Relaxed crystal structures

Y3Sb2Te (Immm), relaxed in r2SCAN+rVV10:
{"group": "Immm", "cell": {"a": 4.365, "b": 6.161, "c": 13.096}, "sites": [["Y", "2a", 0, 0, 0], ["Y", "4i", 0, 0, 0.3272], ["Sb", "4j", 0.5, 0, 0.1648], ["Te", "2d", 0.5, 0, 0.5]]}

Sc3P2Te (P63/mmc), relaxed in r2SCAN+rVV10:
{"group": "P6_3/mmc", "cell": {"a": 3.853, "c": 19.193}, "sites": [["Sc", "2a", 0, 0, 0], ["Sc", "4f", "1/3", "2/3", 0.1483], ["P", "4f", "1/3", "2/3", 0.5783], ["Te", "2b", 0, 0, 0.25]]}

Sc3P2Te (P-3m1), relaxed in r2SCAN+rVV10:
{"group": "P-3m1", "cell": {"a": 3.851, "c": 9.635}, "sites": [["Sc", "1a", 0, 0, 0], ["Sc", "2d", "1/3", "2/3", 0.7044], ["P", "2d", "1/3", "2/3", 0.1563], ["Te", "1b", 0, 0, 0.5]]}

Y3N2Te (P63/mmc), relaxed in r2SCAN:
{"group": "P6_3/mmc", "cell": {"a": 3.65, "c": 19.445}, "sites": [["Y", "2a", 0, 0, 0], ["Y", "4f", "1/3", "2/3", 0.1355], ["N", "4f", "1/3", "2/3", 0.5739], ["Te", "2b", 0, 0, 0.25]]}

Zr3C2Te (P63/mmc), relaxed in r2SCAN+rVV10:
{"group": "P6_3/mmc", "cell": {"a": 3.475, "c": 18.699}, "sites": [["Zr", "2a", 0, 0, 0], ["Zr", "4f", "1/3", "2/3", 0.1335], ["C", "4f", "1/3", "2/3", 0.5737], ["Te", "2b", 0, 0, 0.25]]}

Hf3C2Te (P63/mmc), relaxed in r2SCAN+rVV10:
{"group": "P6_3/mmc", "cell": {"a": 3.427, "c": 18.432}, "sites": [["Hf", "2a", 0, 0, 0], ["Hf", "4f", "1/3", "2/3", 0.1329], ["C", "4f", "1/3", "2/3", 0.5734], ["Te", "2b", 0, 0, 0.25]]}

Y3P2Te (P-3m1), relaxed in r2SCAN+rVV10:
{"group": "P-3m1", "cell": {"a": 4.082, "c": 10.248}, "sites": [["Y", "1a", 0, 0, 0], ["Y", "2d", "1/3", "2/3", 0.7007], ["P", "2d", "1/3", "2/3", 0.1581], ["Te", "1b", 0, 0, 0.5]]}

Sc3As2Te (P-3m1), relaxed in r2SCAN+rVV10:
{"group": "P-3m1", "cell": {"a": 3.938, "c": 9.766}, "sites": [["Sc", "1a", 0, 0, 0], ["Sc", "2d", "1/3", "2/3", 0.6976], ["As", "2d", "1/3", "2/3", 0.1588], ["Te", "1b", 0, 0, 0.5]]}

Y2H3Te (P-3m1), relaxed in r2SCAN:
{"group": "P-3m1", "cell": {"a": 3.936, "c": 6.881}, "sites": [["Y", "2d", "1/3", "2/3", 0.1962], ["H", "2d", "1/3", "2/3", 0.8716], ["H", "1a", 0, 0, 0], ["Te", "1b", 0, 0, 0.5]]}

Zr3TeSe2 (P-6m2), relaxed in r2SCAN:
{"group": "P-6m2", "cell": {"a": 3.649, "c": 11.157}, "sites": [["Zr", "1a", 0, 0, 0], ["Zr", "2g", 0, 0, 0.321], ["Se", "2h", "1/3", "2/3", 0.1603], ["Te", "1d", "1/3", "2/3", 0.5]]}

Nb3As2Te (P-6m2), relaxed in r2SCAN:
{"group": "P-6m2", "cell": {"a": 3.521, "c": 10.565}, "sites": [["Nb", "1a", 0, 0, 0], ["Nb", "2g", 0, 0, 0.3176], ["As", "2h", "1/3", "2/3", 0.1599], ["Te", "1d", "1/3", "2/3", 0.5]]}

Zr3TeSe2 (P-62m), relaxed in r2SCAN:
{"group": "P-62m", "cell": {"a": 6.351, "c": 3.692}, "sites": [["Zr", "3f", 0.3513, 0, 0], ["Se", "2d", "1/3", "2/3", 0.5], ["Te", "1b", 0, 0, 0.5]]}

Hf3TeSe2 (P-62m), relaxed in r2SCAN+rVV10:
{"group": "P-62m", "cell": {"a": 6.218, "c": 3.667}, "sites": [["Hf", "3f", 0.3517, 0, 0], ["Se", "2d", "1/3", "2/3", 0.5], ["Te", "1b", 0, 0, 0.5]]}
